Relaxed structures: Fm-3m Al(110) on Pm-3m CsHgF3(110)

8 cells of Al(110) on 3 of CsHgF3(110), with [001] along [1-11]; the film is strained by −0.4% and −0.4% in the plane and +0.6% along its normal. The learned potential PET-MAD placed the film on the substrate, for up to three pairs of terminations. DFT then relaxed up to 6 Å on each side of the interface, with the rest of the substrate held and the rest of the film rigid, and the same atoms of each slab alone.

The interface (Al72Cs21F63Hg21), relaxed in r2SCAN+rVV10:
177
Lattice="4.5725 6.4665 0 -9.145 6.4665 0 0 0 48" pbc="T T F"
F -6.861 4.933 6.542
F -2.289 4.933 6.542
F 2.284 4.933 6.542
Hg -2.285 3.244 7.766
Hg 2.288 3.244 7.766
Cs -4.574 6.312 7.828
Cs -0.002 6.312 7.828
Hg -2.285 9.711 7.766
Cs -4.574 12.778 7.828
F 0.002 2.889 7.855
F -4.57 9.356 7.855
F 0.002 9.356 7.855
F -6.858 8.072 9.177
F -2.285 8.072 9.177
F 2.287 8.072 9.177
F -6.863 4.86 9.56
F -2.291 4.86 9.56
F 2.282 4.86 9.56
F 0.005 0.113 11.016
Cs -4.571 3.266 11.014
Cs 0.002 3.266 11.014
Hg -6.856 6.524 11.021
Hg -2.283 6.524 11.021
Hg 2.289 6.524 11.021
F -4.568 6.579 11.016
F 0.005 6.579 11.016
Cs -4.571 9.732 11.014
F -2.286 1.617 12.631
F -6.859 4.85 12.631
F -2.286 4.85 12.631
F 2.286 4.85 12.631
F -6.859 8.083 12.631
F -2.286 8.083 12.631
Cs 0 0 14.248
F -4.572 3.233 14.248
Hg -2.286 3.233 14.248
F 0 3.233 14.248
Hg 2.286 3.233 14.248
Cs -4.572 6.466 14.248
Cs 0 6.466 14.248
F -4.572 9.7 14.248
Hg -2.286 9.7 14.248
F -2.286 1.617 15.864
F -6.859 4.85 15.864
F -2.286 4.85 15.864
F 2.286 4.85 15.864
F -6.859 8.083 15.864
F -2.286 8.083 15.864
F 0 0 17.481
Cs -4.572 3.233 17.481
Cs 0 3.233 17.481
Hg -6.859 6.466 17.481
F -4.572 6.466 17.481
Hg -2.286 6.467 17.481
F 0 6.466 17.481
Hg 2.286 6.466 17.481
Cs -4.572 9.7 17.481
F -2.286 1.617 19.098
F -6.859 4.85 19.098
F -2.286 4.85 19.098
F 2.286 4.85 19.098
F -6.859 8.083 19.098
F -2.286 8.083 19.098
Cs 0 0 20.714
F -4.572 3.233 20.714
Hg -2.286 3.233 20.714
F 0 3.233 20.714
Hg 2.286 3.233 20.714
Cs -4.572 6.466 20.714
Cs 0 6.466 20.714
F -4.572 9.7 20.714
Hg -2.286 9.7 20.714
F -2.286 1.617 22.331
F -6.859 4.85 22.331
F -2.286 4.85 22.331
F 2.286 4.85 22.331
F -6.859 8.083 22.331
F -2.286 8.083 22.331
F 0.044 6.463 23.687
Cs -0.021 3.22 23.79
F -4.541 12.793 23.815
Cs -4.601 3.281 23.865
F -4.585 6.424 23.88
Hg -2.265 6.453 23.949
Hg 2.329 6.458 23.925
Cs -4.577 9.637 23.884
Hg -6.859 6.427 24.004
F -1.958 1.621 25.516
F 2.155 4.689 25.491
F -2.377 8.081 25.529
F -2.046 4.897 25.638
F -6.868 8.112 25.559
F -2.281 11.25 25.698
Cs 0.194 6.869 26.514
F -4.4 3.432 26.794
Cs -4.556 6.495 26.843
Cs -4.676 12.532 26.793
Hg 1.344 3.227 27.179
Hg -2.241 3.416 27.522
Hg -2.091 9.571 27.66
F -5.204 9.985 28.436
F -7.026 6.929 28.518
F 2.018 5.737 28.578
F -1.132 6.265 28.808
F -0.372 1.218 29.233
Al -0.21 2.923 29.169
Al -2.609 8.665 30.115
Al -5 10.079 30.133
Al -2.715 3.641 30.237
Al 1.868 5.311 30.223
Al -7.109 6.813 30.206
Al -0.515 6.797 30.317
Al -4.926 5.161 30.428
Al 1.892 2.8 31.514
Al -0.381 4.322 31.515
Al -4.874 7.706 31.541
Al 4.16 6.024 31.56
Al 1.865 7.664 31.598
Al -0.42 9.206 31.634
Al -2.738 10.909 31.602
Al -2.681 6.038 31.721
Al -0.384 1.973 32.947
Al 1.864 5.2 33.048
Al -7.243 6.86 33.018
Al -4.996 10.077 33.035
Al -2.661 3.586 33.064
Al -4.981 5.217 33.097
Al -0.38 6.8 33.083
Al -2.689 8.478 33.083
Al 1.883 2.772 34.44
Al 4.169 6.045 34.444
Al -0.398 4.393 34.455
Al -2.665 6.013 34.499
Al 1.926 7.634 34.467
Al -4.976 7.65 34.471
Al -0.4 9.261 34.474
Al -2.688 10.88 34.467
Al -0.39 1.981 35.915
Al -2.676 3.598 35.915
Al -4.963 5.215 35.915
Al 1.896 5.215 35.915
Al -7.249 6.831 35.915
Al -0.39 6.831 35.915
Al -2.676 8.448 35.915
Al -4.963 10.065 35.915
Al 1.898 2.787 37.359
Al -0.388 4.404 37.359
Al -2.674 6.02 37.359
Al 4.185 6.02 37.359
Al -4.96 7.637 37.359
Al 1.898 7.637 37.359
Al -0.388 9.254 37.359
Al -2.674 10.87 37.359
Al -0.385 1.978 38.737
Al -2.671 3.595 38.737
Al -4.958 5.211 38.737
Al 1.901 5.211 38.737
Al -7.244 6.828 38.737
Al -0.385 6.828 38.737
Al -2.671 8.444 38.737
Al -4.958 10.061 38.737
Al 1.902 2.785 40.21
Al -0.384 4.401 40.21
Al -2.671 6.018 40.21
Al 4.188 6.018 40.21
Al -4.957 7.635 40.21
Al 1.902 7.635 40.21
Al -0.384 9.251 40.21
Al -2.671 10.868 40.21
Al -0.381 1.977 41.542
Al -2.668 3.594 41.542
Al -4.954 5.21 41.542
Al 1.905 5.21 41.542
Al -7.24 6.827 41.542
Al -0.381 6.827 41.542
Al -2.668 8.444 41.542
Al -4.954 10.06 41.542

The strained slab of Fm-3m Al(110) alone (Al72), relaxed in r2SCAN+rVV10:
72
Lattice="4.5725 6.4665 0 -9.145 6.4665 0 0 0 25.6" pbc="T T F"
Al -0.381 1.987 7.153
Al -2.667 3.603 7.153
Al -4.953 5.22 7.153
Al 1.906 5.22 7.153
Al -7.24 6.837 7.153
Al -0.381 6.837 7.153
Al -2.667 8.453 7.153
Al -4.953 10.07 7.153
Al 1.905 2.795 8.45
Al -0.381 4.412 8.45
Al -2.667 6.029 8.45
Al 4.192 6.029 8.449
Al -4.954 7.645 8.45
Al 1.905 7.645 8.449
Al -0.381 9.262 8.449
Al -2.667 10.878 8.449
Al -0.382 1.988 9.923
Al -2.668 3.604 9.923
Al -4.955 5.221 9.923
Al 1.904 5.221 9.923
Al -7.241 6.838 9.923
Al -0.382 6.838 9.923
Al -2.668 8.454 9.923
Al -4.955 10.071 9.923
Al 1.903 2.797 11.323
Al -0.383 4.413 11.323
Al -2.669 6.03 11.323
Al 4.189 6.03 11.323
Al -4.956 7.647 11.323
Al 1.903 7.647 11.323
Al -0.383 9.263 11.323
Al -2.669 10.88 11.323
Al -0.385 1.99 12.791
Al -2.671 3.606 12.791
Al -4.958 5.223 12.791
Al 1.901 5.223 12.791
Al -7.244 6.84 12.791
Al -0.385 6.84 12.791
Al -2.671 8.456 12.791
Al -4.958 10.073 12.791
Al 1.903 2.795 14.235
Al -0.383 4.412 14.235
Al -2.669 6.029 14.235
Al 4.19 6.029 14.235
Al -4.955 7.645 14.235
Al 1.903 7.645 14.235
Al -0.383 9.262 14.235
Al -2.669 10.879 14.235
Al -0.38 1.986 15.614
Al -2.666 3.603 15.614
Al -4.953 5.22 15.614
Al 1.906 5.22 15.614
Al -7.239 6.836 15.614
Al -0.38 6.836 15.614
Al -2.666 8.453 15.614
Al -4.953 10.069 15.614
Al 1.907 2.793 17.087
Al -0.379 4.41 17.087
Al -2.666 6.026 17.087
Al 4.193 6.026 17.087
Al -4.952 7.643 17.087
Al 1.907 7.643 17.087
Al -0.38 9.26 17.087
Al -2.666 10.876 17.087
Al -0.376 1.985 18.418
Al -2.663 3.602 18.418
Al -4.949 5.219 18.418
Al 1.91 5.219 18.418
Al -7.235 6.835 18.418
Al -0.376 6.835 18.418
Al -2.663 8.452 18.418
Al -4.949 10.069 18.418
